Relaxed structures from a DFT study of Os on In's site in In2O3 (Ia-3)

They can include metastable forms and reference structures, such as a clean host or a free molecule. Learned potentials proposed many of the starting structures, and made any amorphous part.

A periodic cell (In63O96Os, charge +3, net moment 2 μB), relaxed in HSE06:
160
Lattice="-10.1395 0 10.1395 -10.1395 0 -10.1395 0 -10.1395 -10.1395" pbc="T T T"
In -10.463 -10.122 -17.711
O -8.95 -9.014 -16.777
O -11.713 -8.931 -16.374
In -10.12 -7.585 -15.535
In -7.605 -9.8 -15.209
O -13.645 -8.932 -14.098
O -9.022 -8.58 -14.015
O -11.259 -6.634 -14.015
O -6.26 -9.014 -13.641
In -14.868 -10.138 -12.674
In -4.747 -10.122 -12.707
In -12.671 -7.603 -12.663
In -7.618 -7.599 -12.684
In -10.469 -5.081 -12.679
O -11.323 -9.023 -11.703
O -8.939 -6.19 -11.696
O -6.16 -6.652 -11.364
O -14.089 -8.577 -11.337
O -11.7 -6.243 -11.252
O -11.262 -3.483 -11.338
O -8.548 -8.945 -11.239
O -3.833 -8.617 -11.232
In -10.139 -7.61 -10.473
In -12.675 -9.805 -10.139
Os -2.535 -9.818 -10.139
In -7.604 -5.419 -10.145
In -12.675 -4.713 -10.139
In -15.211 -7.61 -9.806
In -5.09 -7.558 -9.828
In -10.077 -2.589 -9.833
O -11.811 -1.03 -9.176
O -6.512 -8.957 -9.019
O -16.802 -8.945 -9.04
O -1.238 -8.617 -9.047
O -3.506 -6.334 -9.025
O -13.649 -6.243 -9.027
O -8.562 -3.889 -9.017
O -11.26 -8.577 -8.942
O -9.011 -6.643 -8.938
O -14.087 -3.483 -8.94
O -3.67 -9.245 -8.796
O -14.027 -9.023 -8.576
O -16.411 -6.19 -8.582
O -6.258 -6.186 -8.582
O -11.326 -3.859 -8.581
O -9.029 -1.13 -8.6
In -10.482 -10.138 -7.605
In -17.731 -7.599 -7.595
In -12.678 -7.603 -7.615
In -7.591 -7.597 -7.593
In -2.491 -7.54 -7.582
In -14.881 -5.081 -7.6
In -9.794 -5.065 -7.6
In -4.739 -5.063 -7.588
In -12.706 -2.559 -7.569
In -7.607 -2.535 -7.595
O -14.019 -1.077 -6.675
O -8.926 -9.022 -6.635
O -11.337 -6.165 -6.646
O -1.182 -6.171 -6.624
O -16.409 -3.956 -6.639
O -6.271 -3.954 -6.626
O -16.328 -8.58 -6.264
O -6.15 -8.59 -6.284
O -3.951 -6.654 -6.279
O -14.091 -6.634 -6.264
O -9.036 -3.492 -6.271
O -11.279 -1.549 -6.326
O -11.704 -8.932 -6.18
O -18.709 -6.264 -6.185
O -8.574 -6.265 -6.179
O -13.663 -3.868 -6.177
O -3.509 -3.878 -6.17
O -6.64 -1.194 -6.186
In -10.14 -7.603 -5.422
In -15.224 -2.54 -5.405
In -5.069 -2.529 -5.401
In -7.605 -9.796 -5.07
In -12.671 -5.407 -5.083
In -2.539 -5.407 -5.056
In -17.745 -4.731 -5.07
In -7.605 -4.723 -5.07
In -12.686 -0.324 -5.071
In -15.229 -7.585 -4.743
In -5.07 -7.603 -4.717
In -10.141 -2.53 -4.738
O -16.78 -6.264 -3.955
O -6.636 -6.265 -3.96
O -11.701 -3.878 -3.969
O -1.548 -3.868 -3.962
O -8.57 -1.194 -3.953
O -13.636 -8.931 -3.905
O -9.06 -8.59 -3.855
O -11.259 -6.654 -3.86
O -16.32 -3.51 -3.875
O -6.174 -3.492 -3.868
O -14.093 -1.557 -3.896
O -3.931 -1.549 -3.813
O -6.284 -9.022 -3.504
O -14.029 -6.171 -3.515
O -3.873 -6.165 -3.493
O -19.08 -3.956 -3.5
O -8.939 -3.954 -3.513
O -11.331 -1.115 -3.538
In -12.72 -7.54 -2.557
In -10.471 -5.063 -2.551
In -2.504 -2.559 -2.57
In -7.619 -7.597 -2.546
In -15.556 -5.055 -2.541
In -5.416 -5.065 -2.539
In -17.718 -2.55 -2.541
In -12.676 -2.54 -2.545
In -7.603 -2.536 -2.544
In -9.796 -0.004 -2.533
O -8.952 -6.186 -1.557
O -14.003 -3.97 -1.56
O -3.884 -3.859 -1.558
O -16.408 -1.107 -1.562
O -6.181 -1.13 -1.539
O -11.54 -9.245 -1.343
O -6.199 -6.643 -1.201
O -11.251 -3.534 -1.202
O -19.137 -1.583 -1.201
O -8.998 -1.568 -1.197
O -8.699 -8.957 -1.12
O -11.704 -6.334 -1.114
O -16.766 -3.884 -1.109
O -6.648 -3.889 -1.121
O -13.642 -1.206 -1.123
O -3.399 -1.03 -0.963
In -10.12 -7.558 -0.311
In -5.132 -2.588 -0.306
In -15.207 -2.537 -0.334
In -7.606 -5.419 0.005
In -12.675 -4.734 0
In -17.75 -0.341 -0.002
In -7.6 -0.341 0.003
In -10.143 -2.537 0.335
O -8.583 -3.884 1.109
O -11.707 -1.206 1.123
O -9.05 -6.652 1.225
O -14.099 -3.534 1.202
O -16.351 -1.568 1.197
O -6.213 -1.583 1.201
O -11.346 -3.97 1.561
O -8.942 -1.107 1.562
In -9.793 -5.055 2.542
In -7.632 -2.55 2.541
In -12.673 -2.54 2.545
In -15.554 -0.004 2.533
In -5.468 -0.059 2.555
O -14.018 -1.115 3.538
O -9.029 -3.51 3.876
O -11.257 -1.557 3.897
O -6.651 -1.213 3.966
In -12.664 -0.324 5.072
In -10.125 -2.54 5.405
O -8.559 -1.213 6.174
O -11.33 -1.077 6.676
In -9.742 -0.059 7.585

A periodic cell (In63O96Os, charge +2, net moment 3 μB), relaxed in HSE06:
160
Lattice="-10.1395 0 10.1395 -10.1395 0 -10.1395 0 -10.1395 -10.1395" pbc="T T T"
O -9.013 -9.02 -16.772
O -11.861 -8.855 -16.453
In -10.119 -7.612 -15.55
In -7.603 -9.804 -15.198
O -13.628 -8.954 -14.099
O -11.26 -6.632 -14.083
O -9.03 -8.58 -14.016
O -6.262 -9.022 -13.638
In -12.67 -7.614 -12.677
In -7.605 -7.605 -12.674
In -10.475 -5.058 -12.672
O -11.327 -9.019 -11.708
O -8.949 -6.187 -11.711
O -14.089 -8.575 -11.34
O -3.951 -8.576 -11.266
O -6.181 -6.629 -11.332
O -11.705 -6.259 -11.29
O -11.257 -3.498 -11.331
O -8.558 -8.942 -11.244
In -10.133 -7.606 -10.482
In -2.543 -9.798 -10.161
In -7.607 -5.404 -10.151
In -12.671 -9.797 -10.136
In -12.676 -4.727 -10.147
In -15.207 -7.608 -9.797
In -5.092 -7.598 -9.798
In -10.128 -2.537 -9.804
O -16.779 -8.952 -9.019
O -6.576 -8.951 -9.007
O -13.641 -6.263 -9.028
O -8.569 -3.878 -9.022
O -14.089 -3.501 -8.952
O -11.703 -1.126 -9.02
O -11.251 -8.57 -8.946
O -1.245 -8.418 -8.854
O -8.99 -6.635 -8.949
O -3.348 -6.355 -8.895
O -14.017 -9.028 -8.57
O -16.412 -6.19 -8.575
O -6.197 -6.19 -8.577
O -11.33 -3.919 -8.575
O -8.948 -1.11 -8.58
O -3.786 -8.896 -8.419
In -10.482 -10.136 -7.601
In -17.748 -7.61 -7.614
In -12.675 -7.604 -7.604
In -7.603 -7.599 -7.594
Os -2.536 -7.604 -7.604
In -14.868 -5.073 -7.608
In -9.798 -5.062 -7.603
In -4.729 -5.048 -7.597
In -12.685 -2.532 -7.61
In -7.605 -2.535 -7.605
In -10.482 -0.021 -7.611
O -1.286 -6.313 -6.791
O -14.025 -1.11 -6.652
O -8.939 -9.019 -6.634
O -11.333 -6.18 -6.639
O -16.413 -3.961 -6.639
O -6.263 -3.959 -6.629
O -3.827 -6.79 -6.354
O -16.36 -8.574 -6.26
O -6.18 -8.557 -6.255
O -14.099 -6.639 -6.263
O -9.035 -3.488 -6.267
O -11.272 -1.505 -6.258
O -11.709 -8.946 -6.181
O -18.775 -6.258 -6.202
O -8.572 -6.257 -6.19
O -13.645 -3.868 -6.19
O -3.507 -3.943 -6.189
O -6.642 -1.191 -6.187
In -10.143 -7.601 -5.411
In -15.222 -2.549 -5.412
In -5.082 -2.533 -5.405
In -7.619 -9.797 -5.058
In -12.679 -5.412 -5.073
In -17.757 -4.726 -5.073
In -7.615 -4.725 -5.064
In -12.713 -0.359 -5.069
In -2.529 -5.411 -5.048
In -15.217 -7.603 -4.727
In -5.072 -7.642 -4.71
In -10.143 -2.523 -4.726
O -16.792 -6.267 -3.965
O -6.625 -6.274 -3.969
O -11.709 -3.866 -3.961
O -1.56 -3.877 -3.959
O -8.578 -1.192 -3.951
O -13.645 -8.95 -3.919
O -9.032 -8.57 -3.866
O -11.261 -6.634 -3.868
O -16.332 -3.509 -3.876
O -6.189 -3.508 -3.877
O -14.107 -1.572 -3.877
O -3.953 -1.572 -3.878
O -3.882 -6.202 -3.564
O -6.263 -9.036 -3.497
O -14.023 -6.19 -3.501
O -19.087 -3.951 -3.507
O -8.947 -3.948 -3.509
O -11.344 -1.101 -3.516
In -9.797 -10.136 -2.523
In -12.68 -7.595 -2.532
In -7.605 -7.605 -2.535
In -15.555 -5.064 -2.545
In -10.482 -5.058 -2.549
In -5.414 -5.073 -2.546
In -17.743 -2.533 -2.536
In -12.675 -2.535 -2.535
In -7.607 -2.536 -2.533
In -2.536 -2.535 -2.535
In -14.868 -0.012 -2.521
In -9.796 -0.006 -2.525
In -4.735 -0.012 -2.537
O -8.947 -6.173 -1.572
O -14.006 -3.969 -1.554
O -3.873 -3.965 -1.582
O -16.403 -1.121 -1.56
O -6.263 -1.118 -1.562
O -11.329 -9.007 -1.504
O -6.179 -6.638 -1.203
O -11.243 -3.497 -1.193
O -19.161 -1.562 -1.192
O -9.019 -1.56 -1.193
O -8.586 -8.935 -1.101
O -11.723 -6.255 -1.11
O -16.772 -3.877 -1.119
O -6.631 -3.876 -1.122
O -13.641 -1.203 -1.108
O -3.511 -1.192 -1.111
In -10.139 -7.566 -0.359
In -15.207 -2.547 -0.344
In -5.076 -2.545 -0.344
In -7.592 -5.411 -0.012
In -12.637 -4.71 -0.001
In -17.735 -0.345 -0.006
In -7.594 -0.344 0.003
In -10.129 -2.521 0.342
O -8.568 -3.877 1.103
O -11.705 -1.201 1.121
O -9.031 -6.652 1.186
O -14.078 -3.565 1.188
O -16.315 -1.582 1.198
O -6.172 -1.554 1.204
O -11.326 -3.96 1.583
O -8.937 -1.108 1.569
In -9.781 -5.068 2.497
In -12.665 -2.537 2.54
In -7.605 -2.535 2.535
In -15.552 -0.007 2.534
In -5.43 -0.001 2.573
O -14.02 -1.15 3.505
O -9.039 -3.515 3.866
O -11.261 -1.568 3.883
O -6.643 -1.193 3.967
In -12.674 -0.342 5.077
In -10.134 -2.525 5.414
O -8.58 -1.193 6.192
O -11.338 -1.105 6.652

A periodic cell (In63O96Os, charge +1, net moment 2 μB), relaxed in HSE06:
160
Lattice="-10.1395 0 10.1395 -10.1395 0 -10.1395 0 -10.1395 -10.1395" pbc="T T T"
O -9.002 -9.021 -16.773
O -11.832 -8.852 -16.448
In -10.138 -7.601 -15.556
In -7.614 -9.799 -15.205
O -13.624 -8.949 -14.099
O -9.034 -8.577 -14.019
O -11.248 -6.637 -14.037
O -6.268 -9.023 -13.643
In -12.669 -7.607 -12.672
In -7.605 -7.604 -12.674
In -10.476 -5.065 -12.672
O -11.33 -9.022 -11.702
O -8.943 -6.186 -11.705
O -14.092 -8.575 -11.338
O -3.962 -8.572 -11.311
O -6.177 -6.632 -11.329
O -11.702 -6.263 -11.266
O -11.256 -3.503 -11.334
O -8.563 -8.944 -11.249
In -10.133 -7.605 -10.48
In -12.673 -9.797 -10.137
In -2.547 -9.795 -10.146
In -7.597 -5.41 -10.143
In -12.676 -4.727 -10.143
In -15.211 -7.606 -9.797
In -5.072 -7.608 -9.792
In -10.131 -2.54 -9.804
O -16.78 -8.95 -9.02
O -6.596 -8.948 -9.017
O -13.645 -6.264 -9.027
O -8.567 -3.879 -9.022
O -11.697 -1.179 -9.032
O -11.251 -8.572 -8.944
O -1.224 -8.502 -8.901
O -8.996 -6.637 -8.946
O -3.379 -6.357 -8.9
O -14.091 -3.503 -8.949
O -14.018 -9.025 -8.572
O -16.413 -6.189 -8.573
O -6.208 -6.188 -8.575
O -11.329 -3.944 -8.573
O -8.942 -1.11 -8.581
O -3.799 -8.949 -8.497
In -10.482 -10.138 -7.6
In -5.403 -10.128 -7.587
In -17.754 -7.608 -7.61
In -12.675 -7.604 -7.604
In -7.596 -7.601 -7.599
Os -2.536 -7.605 -7.604
In -14.868 -5.071 -7.608
In -9.794 -5.068 -7.603
In -4.72 -5.066 -7.573
In -12.674 -2.534 -7.611
In -7.605 -2.535 -7.604
In -10.491 -0.003 -7.635
O -1.272 -6.26 -6.711
O -8.937 -9.02 -6.636
O -11.333 -6.184 -6.636
O -16.409 -3.958 -6.637
O -6.268 -3.96 -6.628
O -14.016 -1.115 -6.648
O -16.354 -8.572 -6.262
O -6.174 -8.56 -6.263
O -3.848 -6.707 -6.307
O -14.099 -6.637 -6.265
O -9.037 -3.491 -6.266
O -11.262 -1.504 -6.262
O -11.705 -8.945 -6.182
O -18.754 -6.261 -6.192
O -8.57 -6.259 -6.189
O -13.641 -3.87 -6.19
O -3.513 -3.891 -6.177
O -6.644 -1.191 -6.187
In -10.139 -7.603 -5.412
In -15.215 -2.541 -5.415
In -5.08 -2.529 -5.405
In -7.605 -9.795 -5.065
In -12.677 -5.412 -5.072
In -2.524 -5.414 -5.063
In -17.753 -4.725 -5.073
In -7.613 -4.724 -5.063
In -12.701 -0.342 -5.081
In -15.217 -7.604 -4.729
In -5.055 -7.62 -4.73
In -10.145 -2.522 -4.728
O -16.787 -6.265 -3.96
O -6.627 -6.269 -3.965
O -11.708 -3.867 -3.96
O -1.561 -3.877 -3.957
O -8.579 -1.193 -3.951
O -13.648 -8.946 -3.942
O -9.025 -8.571 -3.871
O -11.258 -6.634 -3.871
O -16.326 -3.507 -3.878
O -6.19 -3.503 -3.873
O -14.101 -1.567 -3.879
O -3.955 -1.566 -3.875
O -6.256 -9.026 -3.505
O -14.02 -6.187 -3.506
O -3.877 -6.193 -3.533
O -19.084 -3.952 -3.505
O -8.95 -3.95 -3.506
O -11.344 -1.1 -3.515
In -9.796 -10.136 -2.528
In -12.681 -7.602 -2.536
In -7.605 -7.605 -2.535
In -15.553 -5.067 -2.541
In -10.485 -5.064 -2.54
In -5.415 -5.073 -2.541
In -17.741 -2.533 -2.538
In -12.675 -2.535 -2.535
In -7.609 -2.536 -2.531
In -2.536 -2.535 -2.535
In -14.865 -0.006 -2.529
In -9.798 -0.002 -2.528
In -4.734 -0.005 -2.537
O -8.955 -6.183 -1.564
O -14.006 -3.969 -1.554
O -3.875 -3.96 -1.574
O -16.401 -1.119 -1.564
O -6.266 -1.117 -1.564
O -11.333 -9.016 -1.536
O -6.186 -6.638 -1.198
O -11.25 -3.503 -1.191
O -19.16 -1.566 -1.196
O -9.024 -1.562 -1.192
O -8.584 -8.94 -1.104
O -11.726 -6.26 -1.11
O -16.772 -3.876 -1.118
O -6.636 -3.878 -1.116
O -13.642 -1.203 -1.11
O -3.511 -1.192 -1.112
In -10.156 -7.589 -0.339
In -15.205 -2.548 -0.341
In -5.074 -2.541 -0.344
In -7.605 -5.414 -0.004
In -12.649 -4.728 0.012
In -17.737 -0.346 -0.007
In -7.597 -0.344 0.003
In -10.135 -2.529 0.346
O -8.578 -3.881 1.114
O -11.709 -1.199 1.121
O -9.037 -6.649 1.194
O -14.088 -3.566 1.193
O -16.314 -1.578 1.197
O -6.174 -1.556 1.201
O -11.334 -3.955 1.579
O -8.941 -1.112 1.568
In -9.808 -5.081 2.518
In -12.676 -2.535 2.541
In -7.605 -2.535 2.535
In -15.556 -0.001 2.534
O -14.021 -1.126 3.504
O -9.037 -3.513 3.869
O -11.259 -1.567 3.88
O -6.633 -1.189 3.957
In -12.675 -0.342 5.074
In -10.136 -2.529 5.414
O -8.575 -1.192 6.186
O -11.336 -1.11 6.645

A periodic cell (In63O96Os, charge +3, net moment 2 μB), relaxed in DD-r2SCAN (23.2% exact exchange):
160
Lattice="-10.079 0 10.079 -10.079 0 -10.079 0 -10.079 -10.079" pbc="T T T"
In -10.398 -10.062 -17.604
O -8.893 -8.961 -16.677
O -11.643 -8.876 -16.274
In -10.061 -7.539 -15.441
In -7.56 -9.741 -15.118
O -13.563 -8.875 -14.017
O -8.972 -8.528 -13.929
O -11.19 -6.593 -13.928
O -6.227 -8.961 -13.558
In -14.78 -10.076 -12.598
In -4.722 -10.062 -12.632
In -12.596 -7.556 -12.587
In -7.574 -7.551 -12.609
In -10.407 -5.048 -12.602
O -11.258 -8.971 -11.633
O -8.883 -6.147 -11.627
O -14.009 -8.524 -11.271
O -6.119 -6.612 -11.299
O -11.195 -3.46 -11.272
O -8.497 -8.887 -11.17
O -3.815 -8.572 -11.167
O -11.631 -6.207 -11.181
In -10.078 -7.563 -10.41
Os -2.52 -9.765 -10.078
In -12.599 -9.746 -10.078
In -7.557 -5.384 -10.084
In -12.599 -4.685 -10.078
In -5.059 -7.513 -9.769
In -10.019 -2.571 -9.775
In -15.12 -7.563 -9.747
O -11.74 -1.035 -9.118
O -16.702 -8.887 -8.987
O -6.475 -8.9 -8.968
O -1.226 -8.572 -8.989
O -3.482 -6.299 -8.975
O -13.568 -6.207 -8.975
O -8.509 -3.862 -8.967
O -11.19 -8.524 -8.886
O -8.96 -6.602 -8.883
O -14.004 -3.46 -8.884
O -3.652 -9.189 -8.738
O -13.941 -8.971 -8.524
O -16.316 -6.147 -8.53
O -6.222 -6.145 -8.531
O -11.259 -3.84 -8.529
O -8.971 -1.119 -8.549
In -10.419 -10.076 -7.559
In -12.602 -7.556 -7.569
In -14.792 -5.048 -7.554
In -9.736 -5.033 -7.556
In -7.562 -2.519 -7.55
In -17.624 -7.551 -7.548
In -7.546 -7.551 -7.549
In -2.479 -7.498 -7.536
In -4.711 -5.032 -7.543
In -12.627 -2.543 -7.523
O -8.871 -8.97 -6.595
O -11.272 -6.124 -6.606
O -1.178 -6.132 -6.585
O -16.313 -3.932 -6.6
O -6.235 -3.932 -6.587
O -13.93 -1.066 -6.635
O -11.206 -1.54 -6.288
O -16.226 -8.528 -6.228
O -6.11 -8.536 -6.249
O -14.009 -6.593 -6.229
O -3.931 -6.614 -6.244
O -8.984 -3.47 -6.235
O -11.636 -8.875 -6.14
O -18.597 -6.226 -6.143
O -8.522 -6.228 -6.14
O -3.488 -3.852 -6.13
O -13.58 -3.842 -6.137
O -6.602 -1.187 -6.147
In -10.079 -7.555 -5.389
In -15.132 -2.521 -5.372
In -5.039 -2.513 -5.368
In -12.596 -5.374 -5.052
In -7.56 -9.736 -5.039
In -2.524 -5.374 -5.026
In -17.639 -4.699 -5.039
In -7.56 -4.694 -5.039
In -12.609 -0.321 -5.039
In -5.041 -7.555 -4.688
In -15.137 -7.539 -4.715
In -10.08 -2.513 -4.71
O -13.556 -8.876 -3.883
O -16.68 -6.226 -3.934
O -6.598 -6.228 -3.937
O -11.632 -3.852 -3.947
O -1.54 -3.842 -3.941
O -16.221 -3.485 -3.85
O -14.011 -1.547 -3.87
O -8.518 -1.187 -3.931
O -9.01 -8.536 -3.829
O -11.189 -6.614 -3.834
O -6.136 -3.47 -3.842
O -3.914 -1.54 -3.79
O -6.249 -8.97 -3.482
O -13.942 -6.132 -3.492
O -3.848 -6.124 -3.472
O -18.965 -3.932 -3.478
O -8.884 -3.932 -3.491
O -11.265 -1.105 -3.514
In -2.493 -2.543 -2.554
In -7.573 -7.551 -2.528
In -12.641 -7.498 -2.542
In -15.463 -5.023 -2.527
In -10.409 -5.032 -2.535
In -5.384 -5.033 -2.522
In -17.614 -2.531 -2.526
In -12.6 -2.523 -2.528
In -7.558 -2.519 -2.528
In -9.738 -0.002 -2.516
O -13.918 -3.949 -1.551
O -16.313 -1.096 -1.553
O -8.898 -6.145 -1.547
O -3.861 -3.84 -1.548
O -6.149 -1.119 -1.529
O -11.468 -9.189 -1.34
O -6.16 -6.602 -1.194
O -11.181 -3.512 -1.195
O -19.029 -1.57 -1.196
O -8.948 -1.557 -1.19
O -8.644 -8.9 -1.109
O -11.638 -6.299 -1.103
O -16.667 -3.857 -1.1
O -6.611 -3.862 -1.111
O -13.561 -1.199 -1.113
O -3.38 -1.036 -0.959
In -10.06 -7.513 -0.309
In -5.101 -2.571 -0.303
In -15.116 -2.521 -0.332
In -7.562 -5.384 0.007
In -12.599 -4.707 0.001
In -17.644 -0.336 -0.002
In -7.555 -0.336 0.004
In -10.083 -2.521 0.333
O -8.532 -3.857 1.102
O -11.638 -1.199 1.114
O -9.001 -6.612 1.222
O -14.018 -3.512 1.197
O -16.25 -1.557 1.192
O -6.17 -1.57 1.197
O -11.281 -3.949 1.553
O -8.886 -1.096 1.554
In -9.736 -5.023 2.529
In -12.598 -2.523 2.53
In -7.585 -2.532 2.527
In -5.431 -0.054 2.54
In -15.461 -0.002 2.517
O -13.933 -1.105 3.515
O -8.978 -3.485 3.852
O -11.188 -1.547 3.871
O -6.609 -1.204 3.945
In -12.59 -0.321 5.041
In -10.067 -2.521 5.373
O -8.511 -1.204 6.135
O -11.269 -1.066 6.636
In -9.689 -0.054 7.541

A periodic cell (In63O96Os, charge +2, net moment 3 μB), relaxed in DD-r2SCAN (23.2% exact exchange):
160
Lattice="-10.079 0 10.079 -10.079 0 -10.079 0 -10.079 -10.079" pbc="T T T"
O -8.956 -8.968 -16.67
O -11.786 -8.803 -16.348
In -10.059 -7.568 -15.454
In -7.559 -9.747 -15.106
O -13.546 -8.896 -14.019
O -11.191 -6.592 -13.994
O -8.98 -8.529 -13.928
O -6.228 -8.972 -13.555
In -12.595 -7.567 -12.6
In -7.56 -7.559 -12.598
In -10.412 -5.028 -12.597
O -11.263 -8.967 -11.638
O -8.893 -6.147 -11.641
O -14.009 -8.523 -11.275
O -6.141 -6.59 -11.268
O -11.187 -3.477 -11.266
O -8.507 -8.886 -11.173
O -3.929 -8.527 -11.203
O -11.635 -6.224 -11.218
In -10.074 -7.56 -10.418
In -12.596 -9.739 -10.076
In -2.529 -9.743 -10.099
In -7.562 -5.371 -10.09
In -12.6 -4.7 -10.085
In -15.117 -7.563 -9.739
In -5.061 -7.551 -9.742
In -10.068 -2.521 -9.746
O -16.679 -8.896 -8.966
O -6.537 -8.896 -8.957
O -13.56 -6.228 -8.977
O -8.517 -3.852 -8.971
O -11.632 -1.124 -8.967
O -11.181 -8.519 -8.89
O -8.941 -6.595 -8.894
O -14.007 -3.48 -8.895
O -1.231 -8.373 -8.802
O -3.334 -6.316 -8.848
O -13.931 -8.978 -8.518
O -16.316 -6.15 -8.522
O -6.165 -6.151 -8.526
O -11.264 -3.9 -8.523
O -8.891 -1.1 -8.528
O -3.764 -8.849 -8.373
In -10.42 -10.077 -7.555
In -17.642 -7.564 -7.566
In -12.6 -7.559 -7.559
In -7.558 -7.555 -7.551
Os -2.521 -7.559 -7.559
In -14.78 -5.042 -7.562
In -9.74 -5.033 -7.558
In -4.705 -5.019 -7.55
In -12.607 -2.518 -7.563
In -7.56 -2.52 -7.559
In -10.416 -0.021 -7.567
O -1.277 -6.27 -6.745
O -8.883 -8.969 -6.595
O -11.268 -6.141 -6.599
O -16.318 -3.94 -6.599
O -6.23 -3.939 -6.589
O -13.937 -1.099 -6.613
O -3.81 -6.745 -6.315
O -16.259 -8.524 -6.223
O -6.139 -8.505 -6.222
O -14.018 -6.6 -6.227
O -18.662 -6.223 -6.16
O -8.52 -6.222 -6.151
O -8.985 -3.467 -6.232
O -11.201 -1.497 -6.222
O -11.64 -8.891 -6.14
O -3.488 -3.915 -6.15
O -13.563 -3.843 -6.149
O -6.603 -1.188 -6.146
In -10.083 -7.556 -5.378
In -15.13 -2.533 -5.379
In -5.052 -2.518 -5.371
In -7.573 -9.739 -5.028
In -12.604 -5.379 -5.041
In -2.513 -5.376 -5.018
In -17.65 -4.699 -5.042
In -7.572 -4.698 -5.032
In -12.635 -0.356 -5.037
In -15.126 -7.559 -4.699
In -5.042 -7.595 -4.683
In -10.083 -2.509 -4.698
O -13.564 -8.895 -3.899
O -16.692 -6.233 -3.944
O -6.587 -6.239 -3.948
O -1.551 -3.85 -3.939
O -11.64 -3.841 -3.939
O -16.231 -3.488 -3.851
O -6.15 -3.487 -3.851
O -14.025 -1.562 -3.851
O -3.933 -1.563 -3.851
O -8.527 -1.188 -3.929
O -8.981 -8.519 -3.84
O -11.191 -6.596 -3.842
O -6.228 -8.985 -3.477
O -13.937 -6.152 -3.479
O -3.858 -6.16 -3.542
O -18.971 -3.93 -3.486
O -8.892 -3.928 -3.487
O -11.279 -1.091 -3.493
In -9.739 -10.076 -2.508
In -12.604 -7.552 -2.517
In -7.56 -7.559 -2.519
In -15.461 -5.033 -2.53
In -10.42 -5.029 -2.532
In -5.382 -5.043 -2.53
In -17.637 -2.518 -2.521
In -12.6 -2.52 -2.519
In -7.562 -2.522 -2.517
In -2.521 -2.52 -2.519
In -14.779 -0.011 -2.506
In -9.738 -0.007 -2.508
In -4.709 -0.012 -2.521
O -8.893 -6.134 -1.561
O -3.847 -3.945 -1.572
O -16.307 -1.112 -1.551
O -6.228 -1.11 -1.552
O -11.263 -8.958 -1.496
O -13.92 -3.949 -1.545
O -6.14 -6.6 -1.198
O -11.174 -3.478 -1.187
O -19.049 -1.553 -1.187
O -8.968 -1.552 -1.187
O -8.534 -8.88 -1.09
O -11.654 -6.222 -1.098
O -16.672 -3.852 -1.109
O -6.592 -3.852 -1.111
O -13.559 -1.198 -1.099
O -3.49 -1.189 -1.099
In -10.078 -7.524 -0.355
In -15.116 -2.531 -0.34
In -5.047 -2.531 -0.341
In -7.548 -5.38 -0.01
In -12.564 -4.683 -0.001
In -17.628 -0.342 -0.006
In -7.549 -0.341 0.004
In -10.07 -2.507 0.341
O -8.518 -3.852 1.095
O -11.636 -1.197 1.111
O -8.981 -6.614 1.184
O -13.999 -3.543 1.184
O -16.215 -1.573 1.194
O -6.132 -1.546 1.2
O -11.263 -3.941 1.575
O -8.882 -1.1 1.561
In -9.724 -5.038 2.485
In -12.592 -2.522 2.525
In -7.56 -2.52 2.52
In -15.459 -0.007 2.52
In -5.397 -0.002 2.556
O -13.935 -1.139 3.485
O -8.989 -3.494 3.841
O -11.192 -1.56 3.857
O -6.602 -1.188 3.946
In -12.599 -0.34 5.047
In -10.074 -2.509 5.382
O -8.528 -1.188 6.152
O -11.273 -1.095 6.613
